Relaxed structures: amorphous Al0.6Si0.4O0.38N0.88 on GaN

The learned potential PET-MAD made the insulator by melting and quenching. DFT then relaxed each cell, the stacks only partly.

A periodic stack with two interfaces, and hydrogen caps where the channel is cut (Al38Ga120H18N180O26Si25), relaxed in r2SCAN:
407
Lattice="9.5674 5.5237 0 -9.5674 5.5237 0 0 0 47.7475" pbc="T T T"
Ga -3.15 5.503 0.029
Ga 0.009 5.495 0.038
Ga 4.804 8.227 0.02
Ga -1.614 2.734 0.103
Ga 1.563 2.74 0.056
Ga 3.163 5.48 0.078
N -0.001 1.774 0.624
N 4.787 4.535 0.56
N -4.778 4.591 0.561
N -6.399 7.3 0.635
N 0.013 7.349 0.601
N -3.19 7.365 0.591
N -1.596 10.113 0.629
N 1.611 10.073 0.617
N -1.575 4.616 0.704
N 1.567 4.568 0.71
N 3.198 7.33 0.697
N 6.362 7.312 0.724
Ga 0 1.824 2.583
Ga -4.789 4.602 2.568
Ga -1.59 4.606 2.628
Ga 1.588 4.6 2.634
Ga 4.795 4.596 2.564
Ga 7.974 4.611 2.569
Ga -6.381 7.353 2.593
Ga -3.188 7.372 2.582
Ga 0.004 7.366 2.585
Ga 3.189 7.367 2.619
Ga 6.373 7.353 2.622
Ga 1.594 10.124 2.57
N 0 0 3.237
N -4.784 2.762 3.237
N -1.595 2.762 3.237
N 1.595 2.762 3.237
N 4.784 2.762 3.237
N -6.378 5.524 3.237
N -3.189 5.524 3.237
N 0 5.524 3.237
N 3.189 5.524 3.237
N 6.378 5.524 3.237
N -1.595 8.286 3.237
N 1.595 8.286 3.237
Ga 0 0 5.194
Ga -4.784 2.762 5.194
Ga -1.595 2.762 5.194
Ga 1.595 2.762 5.194
Ga 4.784 2.762 5.194
Ga -6.378 5.524 5.194
Ga -3.189 5.524 5.194
Ga 0 5.524 5.194
Ga 3.189 5.524 5.194
Ga 6.378 5.524 5.194
Ga -1.595 8.286 5.194
Ga 1.595 8.286 5.194
N -3.189 1.841 5.835
N 0 1.841 5.835
N 3.189 1.841 5.835
N -7.973 4.603 5.835
N -4.784 4.603 5.835
N -1.595 4.603 5.835
N 1.595 4.603 5.835
N 4.784 4.603 5.835
N 7.973 4.603 5.835
N -3.189 7.365 5.835
N 0 7.365 5.835
N 3.189 7.365 5.835
Ga -3.189 1.841 7.792
Ga 0 1.841 7.792
Ga 3.189 1.841 7.792
Ga -7.973 4.603 7.792
Ga -4.784 4.603 7.792
Ga -1.595 4.603 7.792
Ga 1.595 4.603 7.792
Ga 4.784 4.603 7.792
Ga 7.973 4.603 7.792
Ga -3.189 7.365 7.792
Ga 0 7.365 7.792
Ga 3.189 7.365 7.792
N 0 0 8.432
N -4.784 2.762 8.432
N -1.595 2.762 8.432
N 1.595 2.762 8.432
N 4.784 2.762 8.432
N -6.378 5.524 8.432
N -3.189 5.524 8.432
N 0 5.524 8.432
N 3.189 5.524 8.432
N 6.378 5.524 8.432
N -1.595 8.286 8.432
N 1.595 8.286 8.432
Ga 0 0 10.389
Ga -4.784 2.762 10.389
Ga -1.595 2.762 10.389
Ga 1.595 2.762 10.389
Ga 4.784 2.762 10.389
Ga -6.378 5.524 10.389
Ga -3.189 5.524 10.389
Ga 0 5.524 10.389
Ga 3.189 5.524 10.389
Ga 6.378 5.524 10.389
Ga -1.595 8.286 10.389
Ga 1.595 8.286 10.389
N -3.189 1.841 11.029
N 0 1.841 11.029
N 3.189 1.841 11.029
N -7.973 4.603 11.029
N -4.784 4.603 11.029
N -1.595 4.603 11.029
N 1.595 4.603 11.029
N 4.784 4.603 11.029
N 7.973 4.603 11.029
N -3.189 7.365 11.029
N 0 7.365 11.029
N 3.189 7.365 11.029
H -3.189 1.841 12.049
H 0 1.841 12.049
H 3.189 1.841 12.049
H -7.973 4.603 12.049
H -1.595 4.603 12.049
H 4.784 4.603 12.049
H -3.189 7.365 12.049
H 0 7.365 12.049
H 3.189 7.365 12.049
H -3.189 1.841 16.009
H 0 1.841 16.009
H 3.189 1.841 16.009
H -7.973 4.603 16.009
H -1.595 4.603 16.009
H 4.784 4.603 16.009
H -3.189 7.365 16.009
H 0 7.365 16.009
H 3.189 7.365 16.009
N -3.189 1.841 17.029
N 0 1.841 17.029
N 3.189 1.841 17.029
N -7.973 4.603 17.029
N -4.784 4.603 17.029
N -1.595 4.603 17.029
N 1.595 4.603 17.029
N 4.784 4.603 17.029
N 7.973 4.603 17.029
N -3.189 7.365 17.029
N 0 7.365 17.029
N 3.189 7.365 17.029
Ga 0 0 17.669
Ga -4.784 2.762 17.669
Ga -1.595 2.762 17.669
Ga 1.595 2.762 17.669
Ga 4.784 2.762 17.669
Ga -6.378 5.524 17.669
Ga -3.189 5.524 17.669
Ga 0 5.524 17.669
Ga 3.189 5.524 17.669
Ga 6.378 5.524 17.669
Ga -1.595 8.286 17.669
Ga 1.595 8.286 17.669
N 0 0 19.626
N -4.784 2.762 19.626
N -1.595 2.762 19.626
N 1.595 2.762 19.626
N 4.784 2.762 19.626
N -6.378 5.524 19.626
N -3.189 5.524 19.626
N 0 5.524 19.626
N 3.189 5.524 19.626
N 6.378 5.524 19.626
N -1.595 8.286 19.626
N 1.595 8.286 19.626
Ga -3.189 1.841 20.266
Ga 0 1.841 20.266
Ga 3.189 1.841 20.266
Ga -7.973 4.603 20.266
Ga -4.784 4.603 20.266
Ga -1.595 4.603 20.266
Ga 1.595 4.603 20.266
Ga 4.784 4.603 20.266
Ga 7.973 4.603 20.266
Ga -3.189 7.365 20.266
Ga 0 7.365 20.266
Ga 3.189 7.365 20.266
N -3.189 1.841 22.223
N 0 1.841 22.223
N 3.189 1.841 22.223
N -7.973 4.603 22.223
N -4.784 4.603 22.223
N -1.595 4.603 22.223
N 1.595 4.603 22.223
N 4.784 4.603 22.223
N 7.973 4.603 22.223
N -3.189 7.365 22.223
N 0 7.365 22.223
N 3.189 7.365 22.223
Ga 0 0 22.863
Ga -4.784 2.762 22.863
Ga -1.595 2.762 22.863
Ga 1.595 2.762 22.863
Ga 4.784 2.762 22.863
Ga -6.378 5.524 22.863
Ga -3.189 5.524 22.863
Ga 0 5.524 22.863
Ga 3.189 5.524 22.863
Ga 6.378 5.524 22.863
Ga -1.595 8.286 22.863
Ga 1.595 8.286 22.863
N 0 0 24.82
N -4.784 2.762 24.82
N -1.595 2.762 24.82
N 1.595 2.762 24.82
N 4.784 2.762 24.82
N -6.378 5.524 24.82
N -3.189 5.524 24.82
N 0 5.524 24.82
N 3.189 5.524 24.82
N 6.378 5.524 24.82
N -1.595 8.286 24.82
N 1.595 8.286 24.82
Ga -3.193 1.846 25.438
Ga 0.006 1.85 25.442
Ga -1.593 4.627 25.448
Ga 1.591 4.609 25.449
Ga 3.197 1.847 25.517
Ga -7.969 4.608 25.495
Ga -4.788 4.619 25.493
Ga 4.78 4.594 25.485
Ga 7.974 4.606 25.467
Ga -3.195 7.388 25.523
Ga 0.004 7.377 25.459
Ga 3.181 7.373 25.452
N -3.196 1.911 27.38
N 0 1.916 27.385
N 4.771 4.642 27.431
N -1.58 4.711 27.383
N 1.583 4.665 27.382
N 7.975 4.67 27.413
N 0.025 7.436 27.38
N 3.17 7.43 27.387
N 3.181 1.892 27.476
N -7.994 4.66 27.464
N -4.803 4.666 27.459
N -3.2 7.47 27.492
Ga -1.609 2.874 27.929
Ga -0.012 0.087 28.006
Ga -4.811 2.815 27.985
Ga 0.02 5.633 28.02
Ga 3.172 5.588 28.009
Ga 6.367 5.58 28.011
Ga 1.595 2.845 28.06
Ga -3.205 5.616 28.095
Ga -1.549 8.34 28.125
Ga 1.594 8.345 28.114
Ga -6.407 5.579 28.213
Ga 4.75 2.822 28.274
O -0.294 0.578 29.943
N -1.656 2.967 29.892
N 3.056 5.548 29.936
O -2.974 5.585 29.878
N 6.381 5.62 29.943
O 4.775 7.947 29.851
N -1.023 8.61 29.925
N 1.202 3.114 29.977
N 0.126 5.813 30.037
N -6.563 5.627 30.076
N 1.747 8.222 30.063
N 4.503 2.999 30.192
Si -0.199 2.201 30.387
Al -3.184 1.95 30.455
Al -1.577 4.88 30.531
Al 7.917 4.691 30.577
Si 1.574 4.783 30.554
Al 4.756 4.803 30.573
Si 0.181 7.619 30.643
Al 3.311 7.298 30.767
Al -5.988 7.124 30.904
Al -7.257 4.266 31.069
O -0.296 2.089 32.102
N 1.726 4.887 32.232
N 3.334 8.573 32.224
N -3.013 2.242 32.317
N 7.614 4.613 32.343
N -1.295 4.687 32.316
N 4.595 5.965 32.268
N 0.152 7.564 32.436
O -6.729 6.813 32.539
N 0.99 10.159 32.475
Al 0.994 0.941 32.722
Si -1.663 3.169 32.833
Al 0.153 5.708 32.921
Al 6.434 5.813 32.899
Al 3.388 4.729 33.011
Al -0.597 9.237 33.03
Al 4.794 7.85 33.08
O 4.685 3.519 33.409
Al 1.952 8.771 33.439
Al -6.645 6.267 34.324
N 1.128 1.423 34.492
O -1.708 3.215 34.53
N 0.363 5.43 34.735
N 6.757 6.158 34.654
O 2.358 7.409 34.714
N 2.836 4.385 34.831
N -4.455 2.793 34.959
Al 1.369 3.191 35.014
Si 4.311 3.335 34.973
N -7.129 4.554 34.966
Si -2.895 2.149 35.308
Si 1.931 5.845 35.294
O -5.769 7.362 35.316
N -0.683 9.651 35.337
Al -8.851 5.41 35.508
Al 7.022 4.734 35.633
Al 3.476 8.699 35.651
Al -0.827 4.596 35.842
N 5.487 3.778 36.087
N 0.47 3.466 36.539
O -1.396 7.529 36.739
N -2.117 2.154 36.911
N 2.225 6.046 36.91
Si -0.857 9.051 36.988
O 0.134 0.666 37.057
Si -0.323 2.229 37.214
N -2.055 5.014 37.171
O 3.103 8.563 37.47
N 7.349 4.569 37.621
Si 5.738 3.67 37.773
Si -2.161 6.575 37.821
Al 1.632 7.49 37.825
Al -2.887 3.561 37.953
N 0.41 8.885 38.121
Al 3.018 5.311 38.336
O -4.413 4.364 38.38
Al 7.754 6.258 38.426
N -3.522 7.595 38.441
Si -5.835 3.798 38.815
N 4.584 4.485 38.834
O -0.463 2.323 38.866
O -2.997 2.08 39.222
N -7.193 4.93 39.289
N 1.808 6.354 39.374
N -1.438 6.656 39.41
Si 0.628 9.763 39.583
Al 0.109 5.984 39.937
N 8.958 5.476 40.018
Si -2.838 7.422 40.044
N 4.02 8.147 40.049
Al -0.011 1.748 40.468
Si -6.927 6.001 40.527
Al 2.438 7.499 40.644
Si 5.616 7.731 40.57
Al 5.031 4.484 40.667
N 0.976 8.719 40.911
N 1.8 1.804 41.011
N -2.828 8.888 40.981
O -3.53 6.334 41.094
O 0.074 4.959 41.264
Al 7.624 5.052 41.304
N 5.92 6.109 41.299
N -3.397 3.594 41.531
O -5.85 5.375 41.562
O -0.994 2.296 41.79
N 3.597 4.322 41.834
Si -4.136 5.111 41.97
Al 2.402 3.011 42.383
N 2.258 7.012 42.378
Si -2.136 3.068 42.644
Si 1.143 8.348 42.595
Si 2.958 5.548 42.826
Al -2.117 8.429 42.808
Al 0.017 5.464 42.88
N 7.576 4.732 43.196
Al 6.041 5.958 43.242
N -0.27 7.461 43.293
O -1.431 4.415 43.483
Al -6.314 5.338 43.467
N 1.768 9.728 43.487
O 2.827 1.717 43.637
N 1.642 4.567 43.567
N -4.504 5.244 43.606
N -2.893 2.049 43.733
O -3.211 7.71 43.817
O 4.163 6.166 43.861
Al -3.912 6.532 44.765
Al 8.026 4.699 45.06
Al -0.002 7.367 45.207
Si 1.528 9.922 45.192
Si 2.854 1.765 45.318
Al -1.608 4.544 45.309
Si 1.599 4.575 45.325
Si 3.458 7.012 45.322
Si -3.073 1.912 45.405
N 0.048 5.437 45.737
N -6.78 5.57 45.665
N 1.802 8.163 45.701
N 6.678 5.737 45.782
O -5.115 7.549 45.817
N 0.105 10.612 45.754
N 1.795 2.954 45.902
O -2.838 5.701 45.914
N 4.808 7.806 45.911
O -1.34 8.372 45.853
N 2.821 5.582 45.965
N -1.944 2.974 46.062
Ga 0.006 10.986 47.621
Ga -6.4 5.464 47.659
Ga 6.389 5.517 47.655
Ga -4.824 8.202 47.724
Ga 1.649 8.228 47.734
Ga -1.582 8.301 47.732

A periodic stack with two interfaces, and hydrogen caps where the channel is cut (Al38Ga120H18N180O26Si25), relaxed in r2SCAN:
407
Lattice="9.5674 5.5237 0 -9.5674 5.5237 0 0 0 46.8437" pbc="T T T"
Ga -3.264 5.552 0.029
Ga -1.703 2.733 0.134
Ga 1.603 2.711 0.125
Ga 6.361 5.46 0.068
Ga -0.049 5.512 0.247
N -4.823 4.591 0.631
N 1.591 4.609 0.577
N 4.73 4.564 0.643
N -0.01 7.351 0.648
N 3.154 7.384 0.572
N 1.56 10.109 0.554
N -0.033 1.83 0.688
N -1.659 4.628 0.663
N -6.361 7.326 0.653
N 6.278 7.299 0.707
N -3.23 7.376 0.665
N -1.597 10.072 0.656
Ga -7.973 4.604 2.538
Ga 3.187 7.377 2.545
Ga -0.004 1.828 2.615
Ga -4.797 4.599 2.572
Ga -1.617 4.606 2.637
Ga 1.611 4.604 2.608
Ga 4.777 4.591 2.586
Ga -6.357 7.35 2.588
Ga -3.196 7.374 2.588
Ga 0.002 7.388 2.608
Ga 6.351 7.352 2.618
Ga -1.589 10.12 2.591
N 0 0 3.237
N -4.784 2.762 3.237
N -1.595 2.762 3.237
N 1.595 2.762 3.237
N 4.784 2.762 3.237
N -6.378 5.524 3.237
N -3.189 5.524 3.237
N 0 5.524 3.237
N 3.189 5.524 3.237
N 6.378 5.524 3.237
N -1.595 8.286 3.237
N 1.595 8.286 3.237
Ga 0 0 5.194
Ga -4.784 2.762 5.194
Ga -1.595 2.762 5.194
Ga 1.595 2.762 5.194
Ga 4.784 2.762 5.194
Ga -6.378 5.524 5.194
Ga -3.189 5.524 5.194
Ga 0 5.524 5.194
Ga 3.189 5.524 5.194
Ga 6.378 5.524 5.194
Ga -1.595 8.286 5.194
Ga 1.595 8.286 5.194
N -3.189 1.841 5.835
N 0 1.841 5.835
N 3.189 1.841 5.835
N -7.973 4.603 5.835
N -4.784 4.603 5.835
N -1.595 4.603 5.835
N 1.595 4.603 5.835
N 4.784 4.603 5.835
N 7.973 4.603 5.835
N -3.189 7.365 5.835
N 0 7.365 5.835
N 3.189 7.365 5.835
Ga -3.189 1.841 7.791
Ga 0 1.841 7.791
Ga 3.189 1.841 7.791
Ga -7.973 4.603 7.791
Ga -4.784 4.603 7.791
Ga -1.595 4.603 7.791
Ga 1.595 4.603 7.791
Ga 4.784 4.603 7.791
Ga 7.973 4.603 7.791
Ga -3.189 7.365 7.791
Ga 0 7.365 7.791
Ga 3.189 7.365 7.791
N 0 0 8.432
N -4.784 2.762 8.432
N -1.595 2.762 8.432
N 1.595 2.762 8.432
N 4.784 2.762 8.432
N -6.378 5.524 8.432
N -3.189 5.524 8.432
N 0 5.524 8.432
N 3.189 5.524 8.432
N 6.378 5.524 8.432
N -1.595 8.286 8.432
N 1.595 8.286 8.432
Ga 0 0 10.389
Ga -4.784 2.762 10.389
Ga -1.595 2.762 10.389
Ga 1.595 2.762 10.389
Ga 4.784 2.762 10.389
Ga -6.378 5.524 10.389
Ga -3.189 5.524 10.389
Ga 0 5.524 10.389
Ga 3.189 5.524 10.389
Ga 6.378 5.524 10.389
Ga -1.595 8.286 10.389
Ga 1.595 8.286 10.389
N -3.189 1.841 11.029
N 0 1.841 11.029
N 3.189 1.841 11.029
N -7.973 4.603 11.029
N -4.784 4.603 11.029
N -1.595 4.603 11.029
N 1.595 4.603 11.029
N 4.784 4.603 11.029
N 7.973 4.603 11.029
N -3.189 7.365 11.029
N 0 7.365 11.029
N 3.189 7.365 11.029
H -3.189 1.841 12.049
H 0 1.841 12.049
H 3.189 1.841 12.049
H -7.973 4.603 12.049
H -1.595 4.603 12.049
H 4.784 4.603 12.049
H -3.189 7.365 12.049
H 0 7.365 12.049
H 3.189 7.365 12.049
H -3.189 1.841 16.009
H 0 1.841 16.009
H 3.189 1.841 16.009
H -7.973 4.603 16.009
H -1.595 4.603 16.009
H 4.784 4.603 16.009
H -3.189 7.365 16.009
H 0 7.365 16.009
H 3.189 7.365 16.009
N -3.189 1.841 17.029
N 0 1.841 17.029
N 3.189 1.841 17.029
N -7.973 4.603 17.029
N -4.784 4.603 17.029
N -1.595 4.603 17.029
N 1.595 4.603 17.029
N 4.784 4.603 17.029
N 7.973 4.603 17.029
N -3.189 7.365 17.029
N 0 7.365 17.029
N 3.189 7.365 17.029
Ga 0 0 17.669
Ga -4.784 2.762 17.669
Ga -1.595 2.762 17.669
Ga 1.595 2.762 17.669
Ga 4.784 2.762 17.669
Ga -6.378 5.524 17.669
Ga -3.189 5.524 17.669
Ga 0 5.524 17.669
Ga 3.189 5.524 17.669
Ga 6.378 5.524 17.669
Ga -1.595 8.286 17.669
Ga 1.595 8.286 17.669
N 0 0 19.626
N -4.784 2.762 19.626
N -1.595 2.762 19.626
N 1.595 2.762 19.626
N 4.784 2.762 19.626
N -6.378 5.524 19.626
N -3.189 5.524 19.626
N 0 5.524 19.626
N 3.189 5.524 19.626
N 6.378 5.524 19.626
N -1.595 8.286 19.626
N 1.595 8.286 19.626
Ga -3.189 1.841 20.266
Ga 0 1.841 20.266
Ga 3.189 1.841 20.266
Ga -7.973 4.603 20.266
Ga -4.784 4.603 20.266
Ga -1.595 4.603 20.266
Ga 1.595 4.603 20.266
Ga 4.784 4.603 20.266
Ga 7.973 4.603 20.266
Ga -3.189 7.365 20.266
Ga 0 7.365 20.266
Ga 3.189 7.365 20.266
N -3.189 1.841 22.223
N 0 1.841 22.223
N 3.189 1.841 22.223
N -7.973 4.603 22.223
N -4.784 4.603 22.223
N -1.595 4.603 22.223
N 1.595 4.603 22.223
N 4.784 4.603 22.223
N 7.973 4.603 22.223
N -3.189 7.365 22.223
N 0 7.365 22.223
N 3.189 7.365 22.223
Ga 0 0 22.863
Ga -4.784 2.762 22.863
Ga -1.595 2.762 22.863
Ga 1.595 2.762 22.863
Ga 4.784 2.762 22.863
Ga -6.378 5.524 22.863
Ga -3.189 5.524 22.863
Ga 0 5.524 22.863
Ga 3.189 5.524 22.863
Ga 6.378 5.524 22.863
Ga -1.595 8.286 22.863
Ga 1.595 8.286 22.863
N 0 0 24.82
N -4.784 2.762 24.82
N -1.595 2.762 24.82
N 1.595 2.762 24.82
N 4.784 2.762 24.82
N -6.378 5.524 24.82
N -3.189 5.524 24.82
N 0 5.524 24.82
N 3.189 5.524 24.82
N 6.378 5.524 24.82
N -1.595 8.286 24.82
N 1.595 8.286 24.82
Ga -7.959 4.611 25.432
Ga 3.192 7.347 25.447
Ga -3.184 7.362 25.447
Ga -1.587 10.127 25.438
Ga -3.179 1.839 25.485
Ga 0.001 1.853 25.519
Ga 3.191 1.857 25.465
Ga -4.783 4.607 25.473
Ga -1.589 4.596 25.502
Ga 1.599 4.623 25.467
Ga 4.766 4.611 25.497
Ga 0.003 7.357 25.459
N -7.885 4.641 27.349
N 3.214 1.916 27.393
N 1.603 4.683 27.374
N 3.226 7.333 27.377
N -3.138 7.35 27.369
N 0.041 7.368 27.395
N -1.532 10.135 27.371
N 0.019 1.864 27.545
N -4.764 4.597 27.459
N -1.582 4.568 27.471
N 4.76 4.642 27.462
N 6.395 7.345 27.468
Ga 1.67 8.304 27.944
Ga -9.477 5.49 28.018
Ga 6.423 5.459 28.042
Ga -1.546 8.291 27.98
Ga 4.77 8.26 27.976
Ga 4.833 2.796 28.051
Ga 1.646 2.877 28.075
Ga -3.155 5.52 28.077
Ga 0.024 5.524 28.134
Ga -6.338 5.603 28.064
Ga -1.612 2.759 28.236
Ga 3.145 5.542 28.234
O 1.774 3.456 29.799
N 1.795 8.437 29.822
N -6.184 6.056 29.925
O 4.596 7.811 29.946
N -4.25 8.19 29.881
N 6.576 5.275 29.962
N -3.183 5.603 30.05
N -1.381 8.386 29.968
N 0.377 10.753 29.958
N -0.083 5.48 30.058
N -1.999 2.499 30.216
N 2.788 5.849 30.182
Si 0.291 9.006 30.434
Si -4.652 6.634 30.508
Al 6.067 6.902 30.523
Si -3.032 9.19 30.543
Al -1.498 6.514 30.559
Si 3.009 7.491 30.616
Si 1.437 4.806 30.65
Al -0.709 1.046 30.823
Si -7.651 5.961 30.822
Al -2.726 4.079 31.128
N 0.893 1.689 31.498
N 0.448 8.438 32.042
O -4.617 6.813 32.119
N -7.405 5.049 32.182
O 6.028 7.084 32.324
N 3.275 7.996 32.334
N -3.124 9.067 32.297
N 1.332 4.436 32.392
N 8.452 5.675 32.439
N -1.847 6.634 32.384
N -3.707 4.109 32.692
Si 0.8 2.822 32.77
Si 1.916 9.064 32.824
Si -4.654 2.736 33.038
Si -3.369 7.421 32.979
Si -0.557 7.505 33.042
Si 7.48 4.49 33.244
Si -2.034 1.394 33.292
N -0.974 2.726 33.342
Al -8.605 5.857 33.306
Al 1.641 5.5 33.915
O -1.26 8.766 34.016
N 1.467 1.937 34.115
Al -3.09 5.116 34.147
O 0.456 6.826 34.077
N 6.925 5.687 34.365
N 1.236 9.692 34.364
N -3.465 6.885 34.58
O 5.035 7.843 34.567
Al -0.672 3.415 35.057
N 2.957 5.901 35.133
O 0.939 4.295 35.278
O -1.929 4.553 35.257
Al -0.079 8.802 35.442
O -5.753 4.432 35.556
Al 2.059 2.434 35.765
Al -7.423 4.736 35.861
Al 4.317 6.895 35.85
Si 6.878 5.243 36.019
O 6.123 3.746 36.101
Al -2.865 7.546 36.273
Si 2.107 5.051 36.353
N -0.987 10.456 36.351
N -0.791 2.354 36.596
N -1.004 7.652 36.573
N 3.035 3.649 36.785
N -7.939 6.364 36.759
Si -5.123 3.953 36.994
N 5.678 6.064 36.964
O 1.26 9.098 37.013
Si -0.145 0.806 37.086
N -3.489 3.688 37.346
Al 4.763 4.251 37.251
N 1.335 6.088 37.438
N 3.825 7.899 37.422
Si -1.806 3.445 37.54
Si -0.337 6.45 37.723
Al -0.494 9.229 37.873
N -5.409 5.202 38.047
N -3.456 7.239 38.029
Al 2.082 7.694 38.008
N -1.222 5.005 38.125
Al -6.819 6.158 38.29
Al -3.64 5.451 38.487
Al 5.56 7.587 38.473
N 9.233 5.588 38.672
O 5.199 4.123 38.918
N -0.126 7.706 38.941
N -2.057 2.624 39.064
Si -3.806 8.205 39.394
Al -1.431 1.189 39.862
Al -1.513 4.324 39.879
N -7.327 5.892 39.944
O 2.216 7.914 39.89
Si -8.92 5.612 40.188
N -3.176 5.04 40.279
Si 0.633 8.098 40.389
O -2.427 8.419 40.384
N 5.094 7.46 40.468
N -4.919 7.619 40.579
O 7.176 5.422 40.656
N 0.083 9.633 40.812
N -0.086 1.315 41.034
Al 3.326 6.917 40.993
N 2.532 5.232 41.139
N -0.303 4.296 41.212
Si -1.628 9.572 41.202
Al -4.144 3.755 41.33
Al -6.271 6.492 41.266
Al -3.783 6.358 41.45
Al 3.661 3.768 41.525
Al 5.846 6.095 41.704
Al 0.729 2.7 41.76
Al 0.887 5.539 41.804
O 0.382 7.279 41.806
N -5.194 5.225 42.153
N 2.555 2.337 42.364
N 4.98 4.648 42.407
O 3.313 7.71 42.541
O -2.942 6.996 42.821
O -1.542 9.468 42.819
Al -1.195 4.295 42.898
N -3.032 3.867 42.979
N 6.815 6.647 43.151
O -0.085 2.963 43.277
O -0.117 5.65 43.547
Al -0.236 7.427 43.779
Al -4.74 4.685 43.904
Si -3.038 2.504 44.049
Al 7.718 5.269 43.95
Al 3.025 1.858 44.132
Al 4.876 4.577 44.175
Al 3.292 7.438 44.203
Si -3.232 7.289 44.363
Al 1.479 10.114 44.493
Al -0.097 1.956 44.632
N -6.49 5.506 44.742
N 1.469 8.236 44.721
N -4.708 2.883 44.823
N 9.465 5.572 44.809
N -4.803 8.202 44.774
O 3.574 5.727 44.932
O -3.659 5.779 45.031
N -1.685 7.731 44.976
O 6.391 4.919 45.141
O 1.605 2.406 45.154
N -1.744 2.572 45.187
Ga -4.775 2.772 46.744
Ga -6.387 5.515 46.71
Ga 1.534 8.246 46.719
Ga 3.218 5.55 46.793
Ga 9.494 5.513 46.808
Ga -1.628 8.236 46.768
Ga -4.806 8.262 46.766
